Relaxed structures from a DFT study of interstitial H at the (113) twin boundary in C54 TiSi2

They can include metastable forms and reference structures, such as a clean host or a free molecule. Learned potentials proposed many of the starting structures, and made any amorphous part.

A bicrystal and its third vector (HSi96Ti48), relaxed in r2SCAN:
145
Lattice="9.5151 0 0.0051 3.6002 7.5218 0.0026 0.0153 0.0026 28.529" pbc="T T T"
Si 4.844 6.029 0.621
Si 9.603 6.029 0.626
Si 2.333 2.709 0.798
Si 7.091 2.71 0.799
Si 7.167 7.116 0.994
Si 11.925 7.117 0.998
Ti 4.737 3.606 1.322
Ti 9.494 3.607 1.329
Ti 1.092 0.756 1.964
Ti 5.851 0.755 1.965
Si 2.353 4.862 2.132
Si 7.11 4.862 2.133
Si 3.526 1.892 2.765
Si 8.283 1.892 2.766
Si 4.795 5.921 3.018
Si 9.55 5.921 3.023
Si 5.929 3.069 3.51
Si 10.687 3.068 3.516
Ti 7.144 7.05 3.673
Ti 11.902 7.05 3.677
Ti 3.533 4.158 4.307
Ti 8.29 4.158 4.308
Si 1.132 0.716 4.499
Si 5.888 0.716 4.5
Si 5.932 5.316 5.128
Si 10.691 5.316 5.128
Si 3.578 1.81 5.272
Si 8.336 1.81 5.273
Si 3.599 6.426 5.845
Si 8.357 6.425 5.846
Ti 5.939 2.952 6.052
Ti 10.697 2.953 6.058
Ti 2.355 0.051 6.637
Ti 7.113 0.05 6.637
Si 3.542 4.113 6.851
Si 8.296 4.112 6.853
Si 4.711 1.197 7.425
Si 9.467 1.199 7.43
Si 5.984 5.213 7.623
Si 10.732 5.215 7.621
Si 2.41 2.31 8.178
Si 7.166 2.31 8.178
Ti 3.581 6.371 8.389
Ti 8.335 6.367 8.389
Ti 4.765 3.449 8.991
Ti 9.52 3.448 8.996
Si 2.331 0.003 9.186
Si 10.688 7.521 9.186
Si 2.368 4.604 9.759
Si 7.117 4.615 9.802
Si 4.795 1.08 9.942
Si 9.551 1.08 9.948
Si 4.806 5.715 10.52
Si 9.559 5.717 10.522
Ti 2.361 2.273 10.723
Ti 7.119 2.263 10.717
Ti 7.164 6.82 11.327
Ti 11.923 6.817 11.335
Si 4.778 3.444 11.544
Si 9.471 3.447 11.561
Si 1.208 0.461 12.12
Si 5.963 0.457 12.122
Si 2.4 4.443 12.323
Si 7.261 4.416 12.449
Si 3.73 1.531 12.625
Si 8.474 1.532 12.626
Ti 4.723 5.63 13.07
Ti 9.531 5.633 13.06
H 3.527 4.391 13.713
Ti 5.985 2.605 13.761
Ti 10.709 2.616 13.759
Si 7.157 6.613 13.763
Si 11.859 6.723 13.771
Si 3.53 1.493 14.887
Si 8.298 1.514 14.893
Si 6.046 4.824 15.068
Si 10.802 4.819 15.081
Si 1.211 0.411 15.265
Si 5.958 0.408 15.252
Ti 3.657 3.908 15.619
Ti 8.406 3.922 15.604
Ti 7.303 6.767 16.231
Ti 12.057 6.772 16.234
Si 6.038 2.665 16.402
Si 10.797 2.664 16.407
Si 4.863 5.637 17.034
Si 9.621 5.634 17.043
Si 3.591 1.601 17.288
Si 8.349 1.601 17.291
Si 2.46 4.46 17.791
Si 7.211 4.459 17.782
Ti 1.242 0.477 17.944
Ti 6.001 0.475 17.94
Ti 4.854 3.367 18.578
Ti 9.608 3.367 18.583
Si 7.255 6.809 18.769
Si 12.012 6.811 18.774
Si 2.453 2.21 19.399
Si 7.209 2.209 19.4
Si 4.811 5.716 19.544
Si 9.568 5.716 19.549
Si 4.787 1.099 20.115
Si 9.546 1.098 20.123
Ti 2.448 4.574 20.326
Ti 7.205 4.574 20.323
Ti 6.034 7.474 20.907
Ti 10.791 7.474 20.912
Si 4.845 3.412 21.124
Si 9.603 3.412 21.129
Si 3.678 6.329 21.697
Si 8.434 6.328 21.696
Si 2.402 2.312 21.895
Si 7.16 2.311 21.895
Si 5.981 5.213 22.449
Si 10.738 5.213 22.455
Ti 4.807 1.157 22.66
Ti 9.564 1.158 22.666
Ti 3.622 4.074 23.267
Ti 8.38 4.074 23.267
Si 6.055 7.521 23.453
Si 10.813 7.521 23.459
Si 6.021 2.909 24.076
Si 10.78 2.908 24.081
Si 3.598 6.442 24.214
Si 8.355 6.442 24.214
Si 3.579 1.804 24.788
Si 8.337 1.804 24.789
Ti 6.026 5.255 24.984
Ti 10.783 5.255 24.989
Ti 1.225 0.705 25.597
Ti 5.981 0.705 25.598
Si 3.641 4.066 25.837
Si 8.399 4.067 25.837
Si 7.178 7.062 26.379
Si 11.936 7.062 26.384
Si 5.872 3.114 26.741
Si 10.63 3.114 26.747
Si 4.667 5.992 26.889
Si 9.424 5.992 26.894
Ti 3.619 1.87 27.322
Ti 8.377 1.869 27.323
Si 1.208 0.919 28.031
Si 5.964 0.92 28.032
Ti 2.424 4.921 28.028
Ti 7.181 4.92 28.028

A bicrystal and its third vector (HSi48Ti24), relaxed in r2SCAN:
73
Lattice="4.7576 0 0.0046 -1.1574 7.5218 0 0.0275 0.0044 28.5391" pbc="T T T"
Si 0.088 6.032 0.622
Si 2.336 2.713 0.8
Si 2.414 7.117 0.994
Ti -0.019 3.61 1.327
Ti 1.093 0.759 1.966
Si 2.352 4.865 2.135
Si 3.527 1.896 2.768
Si 0.036 5.925 3.019
Si 1.173 3.071 3.512
Ti 2.387 7.054 3.673
Ti 3.534 4.16 4.308
Si 1.133 0.719 4.502
Si 1.176 5.318 5.125
Si 3.579 1.812 5.274
Si 3.6 6.428 5.846
Ti 1.183 2.955 6.055
Ti 2.355 0.052 6.64
Si 3.539 4.115 6.851
Si -0.048 1.201 7.427
Si 1.217 5.217 7.615
Si 2.413 2.309 8.18
Ti 3.58 6.373 8.389
Ti 0.005 3.448 8.986
Si 1.174 7.521 9.189
Si 2.362 4.606 9.761
Si 0.04 1.08 9.942
Si 0.045 5.713 10.518
Ti 2.36 2.268 10.729
Ti 2.411 6.817 11.333
Si -0.016 3.436 11.533
Si 1.208 0.456 12.134
Si 2.403 4.445 12.321
Si 3.727 1.53 12.633
Ti -0.028 5.609 13.072
H 3.538 4.37 13.735
Ti 1.213 2.616 13.759
Si 2.32 6.719 13.773
Si 3.557 1.512 14.9
Si 1.306 4.833 15.089
Si 1.215 0.416 15.262
Ti 3.681 3.919 15.632
Ti 2.576 6.776 16.241
Si 1.312 2.672 16.412
Si 0.133 5.642 17.048
Si 3.616 1.605 17.301
Si 2.481 4.469 17.803
Ti 1.269 0.483 17.951
Ti 0.12 3.373 18.588
Si 2.524 6.816 18.78
Si 2.477 2.217 19.409
Si 0.081 5.723 19.556
Si 0.057 1.105 20.126
Ti 2.474 4.581 20.338
Ti 1.304 7.481 20.917
Si 0.115 3.418 21.134
Si 3.704 6.335 21.709
Si 2.429 2.318 21.905
Si 1.25 5.22 22.461
Ti 0.076 1.165 22.671
Ti 3.65 4.08 23.276
Si 2.483 0.006 23.464
Si 1.293 2.914 24.087
Si 3.627 6.448 24.224
Si 3.606 1.81 24.798
Ti 1.296 5.262 24.995
Ti 1.252 0.711 25.608
Si 3.669 4.072 25.848
Si 2.45 7.069 26.388
Si 1.143 3.121 26.749
Si -0.063 5.997 26.9
Ti 3.649 1.877 27.334
Si 1.239 0.926 28.042
Ti 2.452 4.926 28.038
